Relaxed point defects in Fe3Sn (P63/mmc)

Each is one defect in a periodic cell, named by the atoms that it adds and removes. Nearby atoms may have rearranged, and its site needn't be the most stable one. Unless it was free, the lattice is the bulk crystal's, which may come from another functional.

One Fe vacancy (Fe35Sn12, net moment 93.8 μB), relaxed in r2SCAN:
47
Lattice="8.226 4.7493 0 -8.226 4.7493 0 27.42 0 8.7019" pbc="T T T"
Sn 0.108 3.15 1.075
Sn 5.376 3.15 1.1
Fe 8.153 3.216 1.084
Fe -3.785 5.305 1.081
Fe 9.269 5.305 1.095
Fe 1.507 5.437 1.094
Fe 3.977 5.437 1.082
Fe -1.379 5.503 1.091
Fe 6.863 5.503 1.084
Sn 2.742 7.886 1.088
Fe 5.557 7.966 1.091
Sn 10.967 6.377 3.064
Fe 7.059 4.087 3.214
Fe 14.91 4.061 3.214
Fe 10.969 1.423 3.273
Sn 8.231 1.589 3.3
Fe 9.538 4.018 3.29
Fe 12.425 4.023 3.294
Fe 3.95 4.055 3.266
Fe 8.244 6.234 3.266
Fe 13.691 6.217 3.253
Sn 5.48 6.332 3.307
Fe 9.703 8.782 3.254
Fe 17.7 0.744 5.381
Sn 16.452 3.197 5.439
Sn 21.949 3.182 5.392
Fe 19.204 3.316 5.399
Fe 12.429 5.496 5.373
Fe 14.907 5.457 5.438
Fe 17.997 5.457 5.44
Fe 16.452 8.102 5.439
Fe 13.7 3.316 5.478
Fe 20.475 5.496 5.504
Fe 23.43 5.494 5.497
Sn 19.181 7.931 5.485
Fe 21.935 1.423 7.605
Sn 24.673 1.589 7.578
Fe 20.479 4.023 7.583
Fe 23.366 4.018 7.587
Fe 28.954 4.055 7.612
Fe 19.213 6.217 7.624
Fe 24.66 6.234 7.611
Sn 27.424 6.332 7.57
Fe 23.201 8.782 7.623
Fe 17.994 4.061 7.663
Fe 25.845 4.087 7.664
Sn 21.937 6.377 7.814

One Sn vacancy (Fe36Sn11, net moment 97.7 μB), relaxed in r2SCAN:
47
Lattice="8.226 4.7493 0 -8.226 4.7493 0 27.42 0 8.7019" pbc="T T T"
Fe 4.114 0.846 1.101
Sn 5.567 3.116 1.094
Fe 2.8 3.18 1.09
Fe -0.041 3.525 1.091
Fe -2.68 3.576 1.094
Fe 8.218 3.834 1.072
Fe 1.758 5.316 1.086
Fe 4.118 5.503 1.081
Fe 9.508 5.867 1.097
Fe 6.92 6.013 1.083
Sn 2.72 7.975 1.087
Sn 8.187 1.526 2.985
Fe 15.099 3.855 3.228
Fe 3.873 4.086 3.196
Fe 13.733 6.011 3.214
Fe 8.217 6.168 3.224
Fe 9.634 8.688 3.229
Fe 10.918 1.501 3.267
Fe 6.958 3.996 3.253
Fe 9.464 4 3.302
Fe 12.449 3.999 3.273
Sn 5.453 6.322 3.29
Sn 10.98 6.313 3.363
Sn 21.905 3.129 5.354
Fe 13.701 3.352 5.4
Fe 17.923 5.432 5.362
Fe 20.393 5.41 5.43
Fe 23.452 5.403 5.411
Fe 14.959 5.458 5.381
Fe 16.448 7.997 5.39
Fe 17.695 0.682 5.525
Sn 16.424 3.113 5.501
Fe 19.164 3.255 5.528
Fe 12.436 5.449 5.548
Sn 19.192 7.872 5.458
Sn 21.942 6.314 7.537
Fe 21.89 1.505 7.59
Sn 24.653 1.561 7.563
Fe 17.919 3.982 7.609
Fe 20.474 3.962 7.578
Fe 23.438 3.999 7.593
Fe 26.016 3.872 7.656
Fe 28.816 3.929 7.679
Fe 19.175 6.122 7.659
Fe 24.684 6.054 7.693
Fe 23.07 8.841 7.671
Sn 27.374 6.265 7.909
